Relaxed surfaces of Fe2GeSi (P4/mmm)

Miller indices refer to the conventional cell with roughly a = 2.8 Å, c = 5.6 Å. A slab's termination, or an adsorbate's site, needn't be the most stable one. Unless it was free, the lattice is the bulk crystal's, which may come from another functional.

A (001) slab (12 Fe, 6 Ge and 6 Si atoms), relaxed in PBEsol:
24
Lattice="3.9456 0 0 0 3.9456 0 0 0 30.9789" pbc="T T F"
Ge 1.973 0 7.302
Fe 0 0 8.591
Fe 1.973 1.973 8.591
Si 0 1.973 9.759
Si 1.973 0 9.908
Fe 0 0 11.263
Fe 1.973 1.973 11.263
Ge 1.973 0 12.689
Ge 0 1.973 12.66
Fe 0 0 14.142
Fe 1.973 1.973 14.142
Si 1.973 0 15.495
Si 0 1.973 15.484
Fe 0 0 16.837
Fe 1.973 1.973 16.837
Ge 1.973 0 18.319
Ge 0 1.973 18.29
Fe 0 0 19.716
Fe 1.973 1.973 19.716
Si 0 1.973 21.071
Si 1.973 0 21.219
Fe 0 0 22.388
Fe 1.973 1.973 22.388
Ge 0 1.973 23.677

A (001) slab (6 Fe, 3 Ge and 3 Si atoms), relaxed in PBEsol with the first 4 atoms held:
12
Lattice="2.79 0 0 0 2.79 0 0 0 29.5239" pbc="T T F"
Ge 1.395 1.395 12.683
Fe 0 0 14.138
Si 1.395 1.395 15.489
Fe 0 0 16.841
Ge 1.395 1.395 6.926
Fe 0 0 8.593
Si 1.395 1.395 9.844
Fe 0 0 11.271
Ge 1.395 1.395 18.31
Fe 0 0 19.7
Si 1.395 1.395 21.153
Fe 0 0 22.31

A (110) slab (14 Fe, 7 Ge and 7 Si atoms), relaxed in PBEsol:
28
Lattice="3.9456 0 0 0 5.613 0 0 0 25.9768" pbc="T T F"
Ge 1.973 0 6.784
Si 1.973 2.806 7.11
Fe 0 1.438 7.173
Fe 0 4.175 7.173
Ge 0 0 9.012
Fe 1.973 1.442 9.11
Si 0 2.806 9.053
Fe 1.973 4.171 9.11
Ge 1.973 0 11.02
Fe 0 1.45 11.038
Si 1.973 2.806 11.009
Fe 0 4.163 11.038
Ge 0 0 12.988
Fe 1.973 1.454 12.988
Si 0 2.806 12.988
Fe 1.973 4.159 12.988
Fe 0 1.45 14.939
Fe 0 4.163 14.939
Ge 1.973 0 14.957
Si 1.973 2.806 14.968
Fe 1.973 1.442 16.867
Si 0 2.806 16.924
Fe 1.973 4.171 16.867
Ge 0 0 16.965
Fe 0 1.438 18.804
Fe 0 4.175 18.804
Si 1.973 2.806 18.867
Ge 1.973 0 19.193

A (102) slab (14 Fe, 7 Ge and 7 Si atoms), relaxed in PBEsol:
28
Lattice="2.79 0 0 0 7.9146 0 0 0 26.0846" pbc="T T F"
Ge 1.395 4.973 6.861
Si 1.395 0.98 7.114
Fe 0 2.946 7.181
Fe 0 6.961 7.238
Fe 0 0.986 9.123
Ge 1.395 3.029 9.072
Si 1.395 6.933 9.083
Fe 0 5.012 9.169
Ge 1.395 1.035 11.07
Fe 0 3.044 11.112
Si 1.395 4.988 11.052
Fe 0 6.932 11.054
Si 1.395 3.021 13.042
Fe 0 4.959 13.006
Ge 1.395 6.978 13.042
Fe 0 1.082 13.079
Si 1.395 1.053 15.033
Fe 0 2.998 14.973
Ge 1.395 5.006 15.015
Fe 0 7.023 15.03
Fe 0 1.029 16.915
Ge 1.395 3.012 17.013
Fe 0 5.055 16.961
Si 1.395 7.023 17.002
Fe 0 6.995 18.847
Fe 0 3.095 18.903
Si 1.395 5.061 18.971
Ge 1.395 1.068 19.224

A (103) slab (28 Fe, 14 Ge and 14 Si atoms), relaxed in PBEsol:
56
Lattice="5.5799 0 0 0 10.0777 0 0 0 25.0174" pbc="T T F"
Ge 1.395 9.212 7.145
Fe 2.838 0.911 7.68
Fe 5.532 0.911 7.68
Si 1.395 2.714 7.866
Si 4.185 2.798 7.871
Fe 0.013 4.615 8.328
Fe 2.777 4.615 8.328
Ge 1.395 6.593 8.419
Ge 4.185 6.622 8.367
Fe 0.006 8.498 9.052
Fe 2.784 8.498 9.052
Si 4.185 0.318 9.402
Si 1.395 0.406 9.429
Fe 0.002 2.317 9.871
Fe 2.788 2.317 9.871
Ge 1.395 4.299 10.212
Ge 4.185 4.316 10.198
Fe 2.791 6.243 10.628
Fe 5.579 6.243 10.628
Si 1.395 8.12 10.89
Si 4.185 8.109 10.917
Fe 0 10.046 11.311
Fe 2.79 10.046 11.311
Ge 1.395 1.979 11.766
Ge 4.185 1.974 11.756
Fe 2.795 3.946 12.188
Fe 5.575 3.946 12.188
Si 1.395 5.848 12.505
Si 4.185 5.848 12.513
Fe 0.005 7.749 12.83
Fe 2.785 7.749 12.83
Ge 1.395 9.722 13.261
Ge 4.185 9.717 13.252
Fe 0 1.65 13.707
Fe 2.79 1.65 13.707
Si 1.395 3.587 14.101
Si 4.185 3.576 14.127
Fe 0.001 5.453 14.389
Fe 2.789 5.453 14.389
Ge 1.395 7.379 14.82
Ge 4.185 7.397 14.806
Fe 2.792 9.379 15.146
Fe 5.578 9.379 15.146
Si 4.185 1.212 15.588
Si 1.395 1.3 15.615
Fe 2.796 3.198 15.966
Fe 5.574 3.198 15.966
Ge 4.185 5.103 16.598
Ge 1.395 5.074 16.651
Fe 2.803 7.08 16.69
Fe 5.567 7.08 16.69
Si 1.395 8.898 17.146
Si 4.185 8.982 17.151
Fe 0.048 0.708 17.337
Fe 2.742 0.708 17.337
Ge 4.185 2.483 17.872
